Relaxed point defects in Tl2Zr3Te6 (C2/m)

Each is one defect in a periodic cell, named by the atoms that it adds and removes. Nearby atoms may have rearranged, and its site needn't be the most stable one. Unless it was free, the lattice is the bulk crystal's, which may come from another functional.

One Zr vacancy (Te30Tl10Zr14), relaxed in r2SCAN:
54
Lattice="0 -12.1702 0 9.3899 0 -8.4952 17.557 30.4254 0.0064" pbc="T T T"
Tl 9.36 -10.196 -8.288
Tl 9.36 -1.974 -8.288
Tl 23.478 14.239 -8.231
Tl 23.478 22.272 -8.231
Te 17.588 8.096 -6.057
Te 17.588 16.244 -6.057
Te 6.996 -10.204 -5.957
Te 10.571 -4.083 -5.967
Te 6.996 -1.966 -5.957
Te 10.7 0 -6.014
Te 14.115 2.027 -6.008
Te 10.571 4.083 -5.967
Te 14.134 6.085 -6.024
Te 14.115 10.143 -6.008
Te 17.565 12.17 -6.023
Te 20.999 14.21 -6
Te 21.058 18.255 -6.011
Te 20.999 22.3 -6
Te 7.04 -6.085 -5.895
Zr 11.762 1.993 -4.257
Zr 15.326 8.139 -4.251
Zr 11.762 10.177 -4.257
Zr 15.326 16.201 -4.251
Zr 22.086 24.34 -4.277
Zr 8.206 -3.897 -4.246
Zr 8.206 3.897 -4.246
Zr 11.883 6.085 -4.209
Zr 15.256 12.17 -4.24
Zr 18.644 14.224 -4.236
Zr 18.714 18.255 -4.247
Zr 22.208 20.249 -4.23
Zr 18.644 22.286 -4.236
Zr 22.208 28.432 -4.23
Te 9.372 6.085 -2.598
Te 5.842 -4.083 -2.526
Te 5.713 0 -2.479
Te 9.417 1.966 -2.536
Te 5.842 4.083 -2.526
Te 12.971 8.125 -2.487
Te 9.417 10.204 -2.536
Te 12.911 12.17 -2.476
Te 12.971 16.215 -2.487
Te 16.405 18.255 -2.463
Te 19.855 20.282 -2.478
Te 19.836 24.34 -2.462
Te 19.855 28.399 -2.478
Te 16.382 14.181 -2.429
Te 16.382 22.329 -2.429
Tl 10.492 8.153 -0.255
Tl 10.492 16.187 -0.255
Tl 7.053 1.974 -0.204
Tl 7.053 10.196 -0.204
Tl 3.511 -4.013 0.001
Tl 3.511 4.013 0.001
